Relaxed point defects in MgB12C2 (Pm)

Each is one defect in a periodic cell, named by the atoms that it adds and removes. Nearby atoms may have rearranged, and its site needn't be the most stable one. Unless it was free, the lattice is the bulk crystal's, which may come from another functional.

One Mg vacancy (B192C32Mg15, charge -2), loosely relaxed in r2SCAN:
239
Lattice="8.4039 9.413 -4.7639 -8.4039 9.413 4.7639 13.0526 0 4.6448" pbc="T T T"
B 6.732 8.497 -3.733
B 6.731 10.328 -3.733
B 8.222 8.535 -2.765
B 8.221 10.29 -2.764
B 11.998 7.93 -2.07
B 11.998 10.896 -2.071
B 6.668 6.203 -2.022
B 6.686 7.93 -2.033
B 6.686 10.897 -2.033
B 6.668 12.624 -2.021
B 8.237 7.073 -1.688
B 8.237 11.752 -1.688
C 16.619 8.727 -0.959
C 16.62 10.098 -0.959
C 5.885 4.018 -0.906
C 5.892 5.392 -0.907
C 5.898 8.726 -0.913
C 11.255 8.728 -0.932
C 5.899 10.1 -0.913
C 11.256 10.097 -0.933
C 5.891 13.433 -0.907
C 5.886 14.807 -0.906
B 14.307 7.065 -0.166
B 14.307 11.76 -0.166
B 3.56 2.341 -0.092
B 3.586 7.06 -0.1
B 8.951 7.058 -0.138
B 3.586 11.765 -0.1
B 8.951 11.767 -0.138
B 3.56 16.484 -0.092
B 5.126 3.204 0.234
B 5.137 6.199 0.237
B 10.503 6.198 0.209
B 5.142 7.918 0.233
B 10.505 7.918 0.208
B 15.865 7.919 0.18
B 5.141 10.906 0.233
B 10.504 10.906 0.208
B 15.864 10.905 0.181
B 5.137 12.625 0.237
B 10.504 12.626 0.209
B 5.125 15.62 0.234
B -0.191 1.472 0.274
B -0.224 3.2 0.269
B -0.219 6.198 0.272
B -0.222 7.918 0.273
B -0.223 10.907 0.273
B -0.219 12.626 0.272
B -0.225 15.624 0.269
B -0.19 17.352 0.274
B 14.393 5.626 0.936
B 14.395 8.497 0.941
Mg 12.349 9.413 0.947
B 14.394 10.328 0.942
B 14.394 13.199 0.936
B 3.578 0.879 0.981
B -1.696 3.785 1.024
B 3.667 3.787 0.998
B 9.031 3.787 0.968
Mg 6.983 4.69 1.013
Mg 12.354 4.701 0.997
B -1.694 5.621 1.025
B 3.661 5.622 0.997
B 9.029 5.623 0.967
B -1.696 8.495 1.026
B 3.672 8.496 0.999
B 9.036 8.494 0.97
Mg 6.992 9.413 0.991
Mg 17.744 9.413 0.977
B -1.697 10.33 1.027
B 3.671 10.329 1
B 9.035 10.332 0.971
B -1.693 13.205 1.025
B 3.662 13.204 0.996
B 9.03 13.203 0.967
Mg 6.983 14.135 1.013
Mg 12.354 14.124 0.997
B -1.697 15.041 1.025
B 3.666 15.038 0.998
B 9.03 15.038 0.969
B 3.579 17.947 0.981
Mg 1.625 4.642 1.068
Mg 1.629 9.413 1.072
Mg 1.625 14.183 1.067
B 2.593 2.348 1.448
B 7.972 2.351 1.423
B 7.981 7.058 1.423
B 13.343 7.061 1.396
B 18.714 7.059 1.362
B 7.981 11.768 1.423
B 13.343 11.765 1.396
B 18.714 11.768 1.362
B 2.593 16.478 1.448
B 7.972 16.476 1.423
B 0.805 2.339 1.536
B 6.144 2.35 1.514
B 2.616 7.062 1.457
B 6.161 7.057 1.514
B 11.524 7.057 1.489
B 16.888 7.061 1.458
B 2.616 11.764 1.457
B 6.161 11.767 1.514
B 11.524 11.767 1.489
B 16.888 11.763 1.458
B 0.806 16.486 1.536
B 6.144 16.474 1.514
B 0.797 7.058 1.552
B 0.797 11.766 1.552
B 15.849 5.616 1.923
B 15.856 8.505 1.923
B 15.855 10.319 1.923
B 15.85 13.209 1.923
B 5.087 0.907 1.963
B -0.243 3.79 2.011
B 5.122 3.793 1.981
B 10.488 3.795 1.955
B -0.237 5.609 2.013
B 5.123 5.611 1.98
B 10.488 5.613 1.954
B -0.242 8.504 2.017
B 5.133 8.504 1.981
B 10.495 8.504 1.955
B -0.243 10.321 2.017
B 5.132 10.321 1.981
B 10.494 10.321 1.955
B -0.236 13.216 2.013
B 5.124 13.214 1.98
B 10.489 13.213 1.954
B -0.243 15.036 2.011
B 5.121 15.032 1.982
B 10.487 15.03 1.956
B 5.088 17.918 1.962
B 8.986 1.491 2.687
B 3.618 3.213 2.707
B 8.99 3.215 2.687
B 14.351 3.213 2.652
B -1.739 6.196 2.743
B 3.629 6.199 2.715
B 8.993 6.196 2.687
B 14.355 6.197 2.658
B -1.743 7.923 2.748
B 3.636 7.925 2.722
B 8.996 7.923 2.688
B 14.357 7.923 2.659
B -1.744 10.903 2.748
B 3.636 10.902 2.722
B 8.996 10.904 2.688
B 14.356 10.903 2.659
B -1.739 12.63 2.743
B 3.629 12.628 2.715
B 8.993 12.631 2.687
B 14.356 12.629 2.658
B 3.618 15.613 2.707
B 8.99 15.612 2.687
B 14.35 15.613 2.652
B 8.986 17.336 2.687
B 10.551 2.35 3.037
B 10.553 7.057 3.032
B 15.915 7.061 3.002
B 10.553 11.768 3.032
B 15.915 11.764 3.002
B 10.551 16.476 3.037
B 5.169 2.341 3.054
B -0.181 7.058 3.092
B 5.193 7.057 3.056
B -0.181 11.768 3.092
B 5.193 11.768 3.056
B 5.169 16.484 3.054
C 2.853 4.022 3.829
C 8.218 4.019 3.804
C 13.578 4.018 3.771
C 2.856 5.394 3.833
C 8.223 5.391 3.805
C 13.587 5.39 3.775
C 2.873 8.728 3.849
C 8.227 8.727 3.807
C 13.589 8.727 3.779
C 2.874 10.097 3.848
C 8.228 10.098 3.806
C 13.59 10.098 3.78
C 2.855 13.431 3.833
C 8.222 13.435 3.805
C 13.587 13.435 3.776
C 2.853 14.803 3.828
C 8.219 14.806 3.804
C 13.579 14.807 3.771
C -2.526 8.726 3.862
C -2.525 10.099 3.861
B 11.289 2.341 4.574
B 0.545 7.061 4.633
B 5.916 7.056 4.596
B 11.279 7.058 4.573
B 0.545 11.764 4.633
B 5.916 11.769 4.597
B 11.279 11.767 4.573
B 11.289 16.485 4.574
B 7.459 3.21 4.942
B 7.466 6.198 4.943
B 7.467 7.917 4.943
B 7.466 10.907 4.943
B 7.466 12.626 4.943
B 7.459 15.614 4.942
B 2.097 6.202 4.973
B -3.299 7.928 5.008
B 2.1 7.922 4.977
B -3.3 10.896 5.008
B 2.099 10.902 4.977
B 2.098 12.622 4.973
Mg 9.319 4.694 5.746
B 5.993 5.622 5.698
B 0.618 8.497 5.729
B 5.997 8.494 5.691
B 0.617 10.328 5.729
B 5.996 10.331 5.692
B 5.993 13.203 5.697
Mg 9.319 14.132 5.746
Mg -1.444 9.413 5.803
Mg 9.315 9.413 5.762
Mg 3.971 9.413 5.897
B 10.304 7.059 6.125
B 10.304 11.768 6.125
B 4.942 7.059 6.152
B 8.483 7.055 6.224
B 4.942 11.767 6.152
B 8.483 11.769 6.224
B 3.115 7.06 6.253
B 3.115 11.764 6.253
B 7.447 5.614 6.688
B 2.072 8.504 6.719
B 7.446 8.501 6.688
B 2.071 10.321 6.719
B 7.445 10.323 6.689
B 7.448 13.21 6.687
B 5.946 7.931 7.423
B 5.946 10.895 7.423
B 7.505 7.058 7.768
B 7.505 11.767 7.768
C 5.173 8.733 8.528
C 5.173 10.092 8.528

B in place of one C atom (B193C31Mg16, charge -1), relaxed in r2SCAN:
240
Lattice="8.4039 9.413 -4.7639 -8.4039 9.413 4.7639 13.0526 0 4.6448" pbc="T T T"
B 6.688 8.494 -3.766
B 6.694 10.33 -3.788
Mg 10.02 9.413 -3.704
B 8.157 8.499 -2.764
B 8.159 10.33 -2.782
B 6.678 10.94 -2.09
B 6.673 6.178 -2.03
B 6.675 7.89 -2.015
B 12.025 7.925 -2.046
B 12.024 10.902 -2.047
B 6.669 12.647 -2.043
B 8.234 7.05 -1.686
B 8.223 11.773 -1.693
C 5.897 4.014 -0.899
C 5.895 5.385 -0.902
C 5.9 8.66 -0.897
C 11.25 8.729 -0.932
C 16.639 8.733 -0.948
B 5.897 10.123 -0.898
C 11.248 10.099 -0.932
C 16.638 10.094 -0.948
C 5.896 13.434 -0.902
C 5.896 14.807 -0.9
B 14.32 7.065 -0.162
B 14.32 11.761 -0.162
B 3.59 2.351 -0.101
B 3.58 7.05 -0.092
B 8.945 7.058 -0.135
B 3.592 11.772 -0.084
B 8.937 11.766 -0.138
B 3.589 16.474 -0.1
B -0.226 1.497 0.249
B 5.14 3.208 0.243
B 5.133 6.185 0.248
B 10.499 6.205 0.212
B 5.141 7.891 0.233
B 10.495 7.921 0.21
B 15.884 7.932 0.175
B 10.491 10.906 0.208
B 15.885 10.895 0.176
B 10.494 12.622 0.208
B 5.142 15.617 0.244
B -0.223 3.217 0.254
B -0.225 6.208 0.266
B -0.223 7.923 0.268
B -0.221 10.906 0.269
B 5.141 10.939 0.312
B -0.225 12.622 0.268
B 5.136 12.641 0.262
B -0.223 15.61 0.261
B -0.232 17.333 0.264
B 14.397 5.627 0.935
B 14.397 8.497 0.929
Mg 6.955 9.385 0.947
B 14.4 10.33 0.931
B 14.396 13.199 0.938
B 3.665 0.916 0.998
B -1.688 3.809 1.007
B 3.667 3.784 1
B 9.028 3.79 0.968
Mg 6.987 4.709 1.033
Mg 12.355 4.71 0.998
B -1.696 5.633 1.02
B 3.663 5.614 1.004
B 9.031 5.624 0.969
B -1.694 8.499 1.029
B 3.673 8.489 1.003
B 9.021 8.497 0.968
Mg 12.354 9.416 0.999
B -1.693 10.329 1.028
B 3.672 10.338 1.023
B 9.016 10.329 0.968
B -1.697 13.196 1.025
B 3.665 13.214 1.011
B 9.027 13.201 0.968
Mg 1.626 14.12 1.049
Mg 6.985 14.114 1.034
Mg 12.354 14.114 0.996
B -1.689 15.024 1.018
B 3.668 15.043 1.003
B 9.029 15.036 0.969
B 3.664 17.91 0.998
Mg 1.625 4.707 1.051
Mg 1.637 9.414 1.056
B 18.714 7.039 1.345
B 18.714 11.789 1.328
B 2.613 2.353 1.448
B 7.981 2.35 1.429
B 7.972 7.054 1.426
B 13.342 7.06 1.391
B 16.89 7.061 1.45
B 7.968 11.77 1.43
B 13.343 11.765 1.393
B 16.893 11.764 1.445
B 7.981 16.474 1.43
B 0.798 2.358 1.535
B 6.159 2.351 1.525
B 6.151 7.045 1.529
B 0.796 7.061 1.549
B 2.613 7.055 1.46
B 11.521 7.063 1.488
B 2.611 11.771 1.466
B 6.151 11.785 1.547
B 11.519 11.764 1.486
B 0.797 16.469 1.54
B 2.613 16.473 1.451
B 6.159 16.477 1.526
B 0.797 11.767 1.551
B 15.853 5.62 1.924
B 15.836 8.498 1.906
Mg 17.903 9.385 1.861
B 15.843 10.327 1.906
B 15.854 13.205 1.926
B 5.119 0.907 1.989
B -0.236 3.81 2.001
B 5.122 3.792 1.99
B 10.486 3.8 1.951
B -0.239 5.622 2.007
B 5.119 5.604 1.994
B 10.489 5.617 1.955
B -0.236 8.506 2.014
B 5.126 8.497 1.992
B 10.482 8.506 1.952
B -0.235 10.32 2.014
B 5.122 10.328 2.014
B 10.481 10.321 1.95
B -0.239 13.206 2.011
B 5.118 13.229 2.004
B 10.487 13.209 1.953
B -0.232 15.019 2.008
B 5.123 15.037 1.994
B 10.488 15.025 1.952
B 5.118 17.921 1.989
B 8.997 1.483 2.699
B 3.622 3.212 2.717
B 8.991 3.212 2.686
B 14.36 3.219 2.656
B -1.738 6.199 2.745
B 3.622 6.19 2.722
B 8.992 6.197 2.687
B 14.352 6.198 2.652
B -1.735 7.924 2.748
B 3.627 7.92 2.719
B 8.986 7.922 2.685
B 14.353 7.921 2.654
B -1.734 10.9 2.748
B 3.622 10.908 2.735
B 8.986 10.903 2.685
B 14.358 10.904 2.656
B -1.736 12.624 2.746
B 3.621 12.635 2.728
B 8.992 12.628 2.686
B 14.355 12.627 2.655
B 3.624 15.616 2.72
B 8.992 15.612 2.687
B 14.358 15.606 2.656
B 8.997 17.341 2.7
B 10.554 2.36 3.023
B 10.549 7.064 3.031
B 15.911 7.057 3.005
B 10.549 11.763 3.031
B 15.918 11.766 3.008
B 10.554 16.467 3.029
B 5.182 2.35 3.066
B 5.18 7.05 3.068
B -0.177 7.061 3.091
B -0.177 11.764 3.092
B 5.179 11.777 3.082
B 5.183 16.479 3.066
C 2.849 4.015 3.833
C 8.22 4.019 3.803
C 13.587 4.028 3.767
C 2.848 5.387 3.834
C 8.221 5.391 3.804
C 13.582 5.398 3.768
C 2.855 8.726 3.836
C 8.218 8.728 3.804
C 13.586 8.728 3.772
C 2.85 10.099 3.843
C 8.217 10.099 3.804
C 13.586 10.099 3.772
C 2.847 13.441 3.837
C 8.222 13.435 3.804
C 13.583 13.429 3.77
C 2.849 14.812 3.836
C 8.218 14.806 3.803
C 13.583 14.801 3.769
C -2.5 8.727 3.872
C -2.501 10.098 3.872
B 11.278 2.364 4.551
B 0.546 7.059 4.634
B 5.91 7.055 4.604
B 11.276 7.068 4.572
B 0.546 11.767 4.634
B 5.91 11.774 4.611
B 11.276 11.762 4.572
B 11.276 16.462 4.564
B 7.464 3.205 4.942
B 7.465 6.199 4.945
B 7.462 7.918 4.943
B 7.464 10.91 4.944
B 7.466 12.628 4.946
B 7.465 15.622 4.941
B 2.096 6.197 4.973
B -3.264 7.921 5.009
B 2.099 7.917 4.975
B -3.263 10.905 5.009
B 2.097 10.908 4.978
B 2.095 12.63 4.973
Mg 9.319 4.69 5.739
B 5.995 5.62 5.702
B 0.631 8.495 5.736
B 5.992 8.494 5.701
Mg 9.316 9.413 5.729
B 0.631 10.331 5.736
B 5.994 10.332 5.701
B 5.996 13.206 5.705
Mg 9.317 14.134 5.736
Mg 3.948 9.413 5.769
Mg -1.404 9.412 5.85
B 10.304 7.064 6.128
B 10.305 11.763 6.129
B 4.94 7.055 6.157
B 8.485 7.06 6.222
B 3.12 11.772 6.248
B 4.942 11.77 6.161
B 8.486 11.768 6.223
B 3.12 7.055 6.251
B 7.452 5.612 6.689
B 2.088 8.502 6.721
B 7.449 8.503 6.688
B 2.088 10.324 6.72
B 7.451 10.322 6.687
B 7.452 13.215 6.691
B 5.952 7.919 7.419
B 5.956 10.904 7.417
B 7.513 7.058 7.767
B 7.514 11.767 7.767
C 5.18 8.727 8.532
C 5.183 10.099 8.526
